Relaxed point defects in Ti2Ge (P63/mmc)

Each is one defect in a periodic cell, named by the atoms that it adds and removes. Nearby atoms may have rearranged, and its site needn't be the most stable one. Unless it was free, the lattice is the bulk crystal's, which may come from another functional.

One interstitial O atom (Ge16OTi32, net moment 1 μB), relaxed in r2SCAN with the lattice free:
49
Lattice="-4.6437 -7.8329 0 4.4616 -7.7278 0 0 0 10.7511" pbc="T T T"
Ti -2.389 -11.708 0.007
Ti -4.624 -7.837 0.007
Ti -2.288 -3.917 0.048
Ge -0.145 -12.984 1.338
Ti -0.113 -10.379 1.338
Ge -2.373 -9.118 1.338
Ge 2.178 -9.065 1.338
Ti -2.335 -6.531 1.338
Ti 2.217 -6.468 1.338
Ge -0.051 -5.204 1.338
Ti -0.005 -2.599 1.338
Ti -2.288 -3.917 2.629
Ti -2.389 -11.708 2.67
Ti -4.624 -7.837 2.67
Ti -0.074 -7.791 2.678
Ti -0.158 -12.991 3.992
Ge -0.076 -10.397 4.029
Ti -2.353 -9.106 4.015
Ti 2.188 -9.054 4.012
Ge -2.333 -6.489 4.029
Ge 2.209 -6.473 4.016
Ti -0.037 -5.2 4.012
Ge 0.045 -2.57 4.003
Ti -2.069 -3.791 5.226
Ti -2.368 -11.721 5.368
Ti -4.625 -7.812 5.368
Ti -0.135 -7.826 5.378
Ge -0.564 -13.226 6.714
O 1.324 -12.135 6.714
Ti -0.048 -10.595 6.714
Ge -2.315 -9.085 6.714
Ge 2.187 -9.106 6.714
Ti 1.971 -6.61 6.714
Ti -2.489 -6.366 6.714
Ge -0.083 -5.175 6.714
Ti 0.053 -2.565 6.714
Ti -0.135 -7.826 8.05
Ti -2.368 -11.721 8.06
Ti -4.625 -7.812 8.06
Ti -2.069 -3.791 8.202
Ti -0.158 -12.991 9.435
Ge -0.076 -10.397 9.399
Ti -2.353 -9.106 9.413
Ti 2.188 -9.054 9.416
Ge -2.333 -6.489 9.399
Ge 2.209 -6.473 9.412
Ti -0.037 -5.2 9.416
Ge 0.045 -2.57 9.424
Ti -0.074 -7.791 10.75
